Relaxed structures from a DFT study of CH3I adsorbed on Al-terminated RuAl(100)

They can include metastable forms and reference structures, such as a clean host or a free molecule. Learned potentials proposed many of the starting structures, and made any amorphous part.

A slab (Al48CH3IRu36), relaxed in rev-vdW-DF2 with the first 48 atoms held:
89
Lattice="10.7907 0 0 -4.1503 9.9606 0 0 0 27.5" pbc="T T F"
Al 0 0 6
Al 4.15 0.83 6
Al 8.3 1.66 6
Al 1.66 2.49 6
Al 5.81 3.32 6
Al -0.83 4.15 6
Al 3.32 4.98 6
Al 7.471 5.81 6
Al 0.83 6.64 6
Al 4.98 7.471 6
Al -1.66 8.3 6
Al 2.49 9.131 6
Ru 2.075 0.415 7.496
Ru 6.225 1.245 7.496
Ru -0.415 2.075 7.496
Ru 3.735 2.905 7.496
Ru 7.886 3.735 7.496
Ru 1.245 4.565 7.496
Ru 5.395 5.395 7.496
Ru -1.245 6.225 7.496
Ru 2.905 7.056 7.496
Ru 7.055 7.886 7.496
Ru 0.415 8.716 7.496
Ru 4.565 9.546 7.496
Al 0 0 8.993
Al 4.15 0.83 8.993
Al 8.3 1.66 8.993
Al 1.66 2.49 8.993
Al 5.81 3.32 8.993
Al -0.83 4.15 8.993
Al 3.32 4.98 8.993
Al 7.471 5.81 8.993
Al 0.83 6.64 8.993
Al 4.98 7.471 8.993
Al -1.66 8.3 8.993
Al 2.49 9.131 8.993
Ru 2.075 0.415 10.489
Ru 6.225 1.245 10.489
Ru -0.415 2.075 10.489
Ru 3.735 2.905 10.489
Ru 7.886 3.735 10.489
Ru 1.245 4.565 10.489
Ru 5.395 5.395 10.489
Ru -1.245 6.225 10.489
Ru 2.905 7.056 10.489
Ru 7.055 7.886 10.489
Ru 0.415 8.716 10.489
Ru 4.565 9.546 10.489
Al 0.002 0.001 11.968
Al 4.152 0.83 11.969
Al 8.3 1.661 11.969
Al 1.657 2.49 11.969
Al 5.811 3.319 11.968
Al -0.829 4.149 11.968
Al 3.32 4.983 11.969
Al 7.47 5.81 11.968
Al 0.831 6.64 11.968
Al 4.98 7.468 11.968
Al -1.66 8.301 11.968
Al 2.489 9.132 11.968
Ru 2.073 0.414 13.533
Ru 6.228 1.244 13.549
Ru -0.415 2.075 13.539
Ru 3.735 2.906 13.526
Ru 7.886 3.734 13.526
Ru 1.244 4.566 13.535
Ru 5.395 5.398 13.534
Ru -1.245 6.225 13.527
Ru 2.905 7.055 13.536
Ru 7.058 7.883 13.533
Ru 0.416 8.716 13.529
Ru 4.565 9.546 13.518
Al 4.142 0.829 14.79
Al 8.31 1.659 14.803
Al 1.664 2.491 14.794
Al 5.81 3.329 14.79
Al -0.836 4.152 14.796
Al 3.321 4.976 14.794
Al 7.473 5.804 14.794
Al 0.827 6.644 14.796
Al 4.98 7.481 14.792
Al -1.655 8.3 14.794
Al 2.496 9.122 14.796
Al 6.631 9.956 14.793
I 6.58 1.136 17.542
C 7.002 1.006 19.742
H 7.791 0.261 19.865
H 7.323 2.002 20.058
H 6.069 0.702 20.222

A slab (Al48CH3IRu36), relaxed in rev-vdW-DF2 with the first 48 atoms held:
89
Lattice="10.7907 0 0 -4.1503 9.9606 0 0 0 27.5" pbc="T T F"
Al 0 0 6
Al 4.15 0.83 6
Al 8.3 1.66 6
Al 1.66 2.49 6
Al 5.81 3.32 6
Al -0.83 4.15 6
Al 3.32 4.98 6
Al 7.471 5.81 6
Al 0.83 6.64 6
Al 4.98 7.471 6
Al -1.66 8.3 6
Al 2.49 9.131 6
Ru 2.075 0.415 7.496
Ru 6.225 1.245 7.496
Ru -0.415 2.075 7.496
Ru 3.735 2.905 7.496
Ru 7.886 3.735 7.496
Ru 1.245 4.565 7.496
Ru 5.395 5.395 7.496
Ru -1.245 6.225 7.496
Ru 2.905 7.056 7.496
Ru 7.055 7.886 7.496
Ru 0.415 8.716 7.496
Ru 4.565 9.546 7.496
Al 0 0 8.993
Al 4.15 0.83 8.993
Al 8.3 1.66 8.993
Al 1.66 2.49 8.993
Al 5.81 3.32 8.993
Al -0.83 4.15 8.993
Al 3.32 4.98 8.993
Al 7.471 5.81 8.993
Al 0.83 6.64 8.993
Al 4.98 7.471 8.993
Al -1.66 8.3 8.993
Al 2.49 9.131 8.993
Ru 2.075 0.415 10.489
Ru 6.225 1.245 10.489
Ru -0.415 2.075 10.489
Ru 3.735 2.905 10.489
Ru 7.886 3.735 10.489
Ru 1.245 4.565 10.489
Ru 5.395 5.395 10.489
Ru -1.245 6.225 10.489
Ru 2.905 7.056 10.489
Ru 7.055 7.886 10.489
Ru 0.415 8.716 10.489
Ru 4.565 9.546 10.489
Al 4.151 0.83 11.966
Al 8.301 1.655 11.969
Al 1.661 2.491 11.966
Al 5.81 3.324 11.968
Al -0.831 4.151 11.966
Al 3.321 4.982 11.969
Al 7.472 5.811 11.968
Al 0.833 6.642 11.968
Al 4.982 7.472 11.973
Al -1.665 8.299 11.969
Al 2.49 9.132 11.968
Al 6.638 9.957 11.969
Ru 2.077 0.417 13.526
Ru 6.223 1.249 13.529
Ru -0.414 2.078 13.526
Ru 3.734 2.905 13.529
Ru 7.887 3.731 13.533
Ru 1.246 4.564 13.529
Ru 5.396 5.403 13.528
Ru -1.24 6.225 13.529
Ru 2.912 7.059 13.53
Ru 7.046 7.879 13.546
Ru 0.411 8.715 13.533
Ru 4.563 9.535 13.545
Al 0.002 0.004 14.782
Al 4.15 0.832 14.794
Al 8.302 1.652 14.789
Al 1.66 2.491 14.794
Al 5.805 3.33 14.789
Al -0.828 4.151 14.794
Al 3.325 4.987 14.798
Al 7.476 5.804 14.789
Al 0.841 6.639 14.789
Al -1.668 8.299 14.789
Al 2.483 9.134 14.789
Al 4.978 7.466 14.856
I 4.844 7.28 17.775
H 7.04 8.839 17.959
H 5.551 9.875 18.031
C 6.057 8.986 18.419
H 6.101 8.974 19.512

A slab (Al48CH3IRu36), relaxed in rev-vdW-DF2 with the first 48 atoms held:
89
Lattice="10.7907 0 0 -4.1503 9.9606 0 0 0 27.5" pbc="T T F"
Al 0 0 6
Al 4.15 0.83 6
Al 8.3 1.66 6
Al 1.66 2.49 6
Al 5.81 3.32 6
Al -0.83 4.15 6
Al 3.32 4.98 6
Al 7.471 5.81 6
Al 0.83 6.64 6
Al 4.98 7.471 6
Al -1.66 8.3 6
Al 2.49 9.131 6
Ru 2.075 0.415 7.496
Ru 6.225 1.245 7.496
Ru -0.415 2.075 7.496
Ru 3.735 2.905 7.496
Ru 7.886 3.735 7.496
Ru 1.245 4.565 7.496
Ru 5.395 5.395 7.496
Ru -1.245 6.225 7.496
Ru 2.905 7.056 7.496
Ru 7.055 7.886 7.496
Ru 0.415 8.716 7.496
Ru 4.565 9.546 7.496
Al 0 0 8.993
Al 4.15 0.83 8.993
Al 8.3 1.66 8.993
Al 1.66 2.49 8.993
Al 5.81 3.32 8.993
Al -0.83 4.15 8.993
Al 3.32 4.98 8.993
Al 7.471 5.81 8.993
Al 0.83 6.64 8.993
Al 4.98 7.471 8.993
Al -1.66 8.3 8.993
Al 2.49 9.131 8.993
Ru 2.075 0.415 10.489
Ru 6.225 1.245 10.489
Ru -0.415 2.075 10.489
Ru 3.735 2.905 10.489
Ru 7.886 3.735 10.489
Ru 1.245 4.565 10.489
Ru 5.395 5.395 10.489
Ru -1.245 6.225 10.489
Ru 2.905 7.056 10.489
Ru 7.055 7.886 10.489
Ru 0.415 8.716 10.489
Ru 4.565 9.546 10.489
Al -0.001 0.002 11.969
Al 4.152 0.832 11.969
Al 8.306 1.661 11.97
Al 1.661 2.49 11.973
Al 5.804 3.318 11.97
Al -0.831 4.149 11.969
Al 3.322 4.977 11.969
Al 7.471 5.811 11.966
Al 0.83 6.638 11.967
Al 4.981 7.47 11.966
Al -1.661 8.302 11.967
Al 2.489 9.132 11.966
Ru 2.075 0.422 13.523
Ru 6.228 1.244 13.531
Ru 3.729 2.903 13.549
Ru 7.883 3.735 13.528
Ru 1.246 4.558 13.525
Ru 5.396 5.396 13.531
Ru -1.247 6.231 13.532
Ru 2.906 7.058 13.525
Ru 7.054 7.883 13.528
Ru 0.417 8.71 13.529
Ru 4.564 9.545 13.53
Ru -0.406 2.078 13.551
Al 4.147 0.82 14.79
Al 8.304 1.661 14.792
Al 5.809 3.32 14.791
Al -0.831 4.16 14.788
Al 3.313 4.986 14.789
Al 7.472 5.81 14.794
Al 0.834 6.627 14.789
Al 4.98 7.471 14.794
Al -1.663 8.315 14.789
Al 2.49 9.13 14.794
Al -4.146 9.954 14.789
Al 1.667 2.491 14.85
I 1.193 2.389 17.722
H 3.688 3.394 17.926
C 3.115 2.854 18.688
H 3.58 1.9 18.949
H 2.901 3.47 19.565

A slab (Al48CH3IRu36), relaxed in rev-vdW-DF2 with the first 48 atoms held:
89
Lattice="10.7907 0 0 -4.1503 9.9606 0 0 0 27.5" pbc="T T F"
Al 0 0 6
Al 4.15 0.83 6
Al 8.3 1.66 6
Al 1.66 2.49 6
Al 5.81 3.32 6
Al -0.83 4.15 6
Al 3.32 4.98 6
Al 7.471 5.81 6
Al 0.83 6.64 6
Al 4.98 7.471 6
Al -1.66 8.3 6
Al 2.49 9.131 6
Ru 2.075 0.415 7.496
Ru 6.225 1.245 7.496
Ru -0.415 2.075 7.496
Ru 3.735 2.905 7.496
Ru 7.886 3.735 7.496
Ru 1.245 4.565 7.496
Ru 5.395 5.395 7.496
Ru -1.245 6.225 7.496
Ru 2.905 7.056 7.496
Ru 7.055 7.886 7.496
Ru 0.415 8.716 7.496
Ru 4.565 9.546 7.496
Al 0 0 8.993
Al 4.15 0.83 8.993
Al 8.3 1.66 8.993
Al 1.66 2.49 8.993
Al 5.81 3.32 8.993
Al -0.83 4.15 8.993
Al 3.32 4.98 8.993
Al 7.471 5.81 8.993
Al 0.83 6.64 8.993
Al 4.98 7.471 8.993
Al -1.66 8.3 8.993
Al 2.49 9.131 8.993
Ru 2.075 0.415 10.489
Ru 6.225 1.245 10.489
Ru -0.415 2.075 10.489
Ru 3.735 2.905 10.489
Ru 7.886 3.735 10.489
Ru 1.245 4.565 10.489
Ru 5.395 5.395 10.489
Ru -1.245 6.225 10.489
Ru 2.905 7.056 10.489
Ru 7.055 7.886 10.489
Ru 0.415 8.716 10.489
Ru 4.565 9.546 10.489
Al 4.149 0.83 11.968
Al 8.301 1.66 11.966
Al 1.662 2.485 11.969
Al 5.811 3.32 11.967
Al -0.83 4.153 11.967
Al 3.319 4.981 11.966
Al 7.469 5.811 11.968
Al 0.83 6.64 11.969
Al 4.987 7.471 11.969
Al -1.662 8.302 11.973
Al 2.486 9.13 11.967
Al -4.148 9.958 11.97
Ru 2.079 0.406 13.544
Ru 6.228 1.245 13.532
Ru -0.416 2.08 13.527
Ru 3.736 2.908 13.528
Ru 7.886 3.733 13.531
Ru 1.247 4.563 13.531
Ru 5.393 5.393 13.529
Ru -1.247 6.232 13.524
Ru 2.908 7.055 13.528
Ru 7.065 7.885 13.549
Ru 0.408 8.714 13.532
Ru 4.561 9.545 13.527
Al 10.786 0.006 14.783
Al 4.154 0.834 14.788
Al 8.303 1.658 14.793
Al 1.662 2.483 14.791
Al 5.811 3.32 14.794
Al -0.831 4.163 14.789
Al 3.318 4.981 14.794
Al 7.472 5.804 14.789
Al 0.825 6.642 14.796
Al 4.985 7.471 14.79
Al 2.481 9.126 14.79
Al -1.656 8.296 14.854
I -1.43 8.21 17.782
H 6.697 8.604 17.897
H 0.911 0.232 18.084
C -3.3 9.152 18.414
H -3.37 9.062 19.502

A slab (Al48CH3IRu36), relaxed in rev-vdW-DF2 with the first 48 atoms held:
89
Lattice="10.7907 0 0 -4.1503 9.9606 0 0 0 27.5" pbc="T T F"
Al 0 0 6
Al 4.15 0.83 6
Al 8.3 1.66 6
Al 1.66 2.49 6
Al 5.81 3.32 6
Al -0.83 4.15 6
Al 3.32 4.98 6
Al 7.471 5.81 6
Al 0.83 6.64 6
Al 4.98 7.471 6
Al -1.66 8.3 6
Al 2.49 9.131 6
Ru 2.075 0.415 7.496
Ru 6.225 1.245 7.496
Ru -0.415 2.075 7.496
Ru 3.735 2.905 7.496
Ru 7.886 3.735 7.496
Ru 1.245 4.565 7.496
Ru 5.395 5.395 7.496
Ru -1.245 6.225 7.496
Ru 2.905 7.056 7.496
Ru 7.055 7.886 7.496
Ru 0.415 8.716 7.496
Ru 4.565 9.546 7.496
Al 0 0 8.993
Al 4.15 0.83 8.993
Al 8.3 1.66 8.993
Al 1.66 2.49 8.993
Al 5.81 3.32 8.993
Al -0.83 4.15 8.993
Al 3.32 4.98 8.993
Al 7.471 5.81 8.993
Al 0.83 6.64 8.993
Al 4.98 7.471 8.993
Al -1.66 8.3 8.993
Al 2.49 9.131 8.993
Ru 2.075 0.415 10.489
Ru 6.225 1.245 10.489
Ru -0.415 2.075 10.489
Ru 3.735 2.905 10.489
Ru 7.886 3.735 10.489
Ru 1.245 4.565 10.489
Ru 5.395 5.395 10.489
Ru -1.245 6.225 10.489
Ru 2.905 7.056 10.489
Ru 7.055 7.886 10.489
Ru 0.415 8.716 10.489
Ru 4.565 9.546 10.489
Al 0 0.001 11.967
Al 4.15 0.83 11.971
Al 8.3 1.66 11.967
Al 1.661 2.491 11.968
Al 5.807 3.32 11.968
Al -0.831 4.15 11.967
Al 3.321 4.976 11.97
Al 7.471 5.81 11.967
Al 0.829 6.645 11.97
Al 4.979 7.471 11.967
Al -1.657 8.299 11.968
Al 2.489 9.128 11.969
Ru 2.079 0.416 13.52
Ru 6.22 1.243 13.522
Ru -0.42 2.075 13.533
Ru 7.888 3.737 13.529
Ru 1.244 4.567 13.527
Ru 5.395 5.396 13.53
Ru -1.246 6.226 13.534
Ru 2.906 7.056 13.532
Ru 7.054 7.884 13.526
Ru 0.415 8.719 13.544
Ru 4.569 9.545 13.531
Ru 3.736 2.897 13.554
Al 0.013 0.001 14.79
Al 4.152 0.816 14.832
Al 8.287 1.657 14.79
Al 1.648 2.485 14.787
Al 5.822 3.319 14.787
Al -0.828 4.151 14.795
Al 3.319 4.982 14.791
Al 7.469 5.811 14.795
Al 0.83 6.64 14.793
Al 4.981 7.47 14.795
Al -1.666 8.309 14.793
Al 2.493 9.139 14.794
I 3.899 1.983 17.562
H -0.869 9.948 19.349
H 5.072 0.277 19.372
C 4.079 0.732 19.406
H 3.959 1.403 20.259
